Li2CaSnTe2Se2 (Fmm2)

Li2CaSnTe2Se2 was derived from Li2SrSnSe4 (I-42m; itself a constructed crystal) by replacing 50% of the Se by Te in an ordered pattern, then replacing Sr by Ca.

How was it computed?
We optimised the atoms and lattice with plane-wave PBEsol in our DFT code, keeping the symmetry. We then ran the hybrid HSE06 (our DFT code) and PBEsol+SOC (VASP) on the result.

Computing times, on virtual CPUs of a shared AMD EPYC server
Method | k-points | One run
PBEsol (our DFT code) | 5×5×5 | 40 s on 1 CPU
PBEsol+SOC (VASP) | 5×5×5 | not given
TM (VASP) | 5×5×5 | not given
HSE06 (our DFT code) | 3×3×3 | 67 s on 1 CPU
N12-SX (VASP) | 3×3×3 | not given
One run is the wall time to compute the 8-atom cell from scratch, at fixed geometry with those k-points, plus any analysis of its bands, orbitals and charges, which differs between methods.

Where are the atoms?
The crystal is orthorhombic (Fmm2). Its primitive cell in extended XYZ format, in Å:
8
Lattice="-3.2821 3.2821 4.1068 3.2821 -3.2821 4.1068 3.7612 3.7612 -4.1068" pbc="T T T"
Li 0.24 3.522 1.364
Li 3.522 0.24 1.364
Te 1.692 1.692 2.942
Te 2.069 2.069 -1.164
Se 1.438 -1.438 5.806
Se -1.438 1.438 5.806
Ca 0 0 0.134
Sn 0 0 4.282

Li has 2 Se at 2.70 and 2 Te at 2.82 Å; Ca has 4 Se at 3.04 to 3.26 and 2 Te at 3.20 Å; Sn has 2 Se at 2.54 and 2 Te at 2.74 Å.

What does the calculation predict?
Property | Method and value
Band gap (eV) | PBEsol gives 0.82, HSE06 gives 1.61, PBEsol+SOC gives 0.79
Formation energy (eV/atom) | PBEsol gives −0.926
Volume per atom (Å³) | PBEsol gives 25.35
Bulk modulus (GPa) | PBEsol gives 27
Harmonic-mean hole mass (m_e) | PBEsol gives 0.53, PBEsol+SOC gives 0.47

In PBEsol the gap is direct; the valence edge is mainly Se p and Te p. r2SCAN in our DFT code has no result, as its relaxation didn't settle in 14 steps. The machine-learned potential PET-OMat-S has no result, as it relaxes the crystal to another structure.

What is known of its stability?
At 0 K, PBEsol finds no imaginary vibration at the zone centre.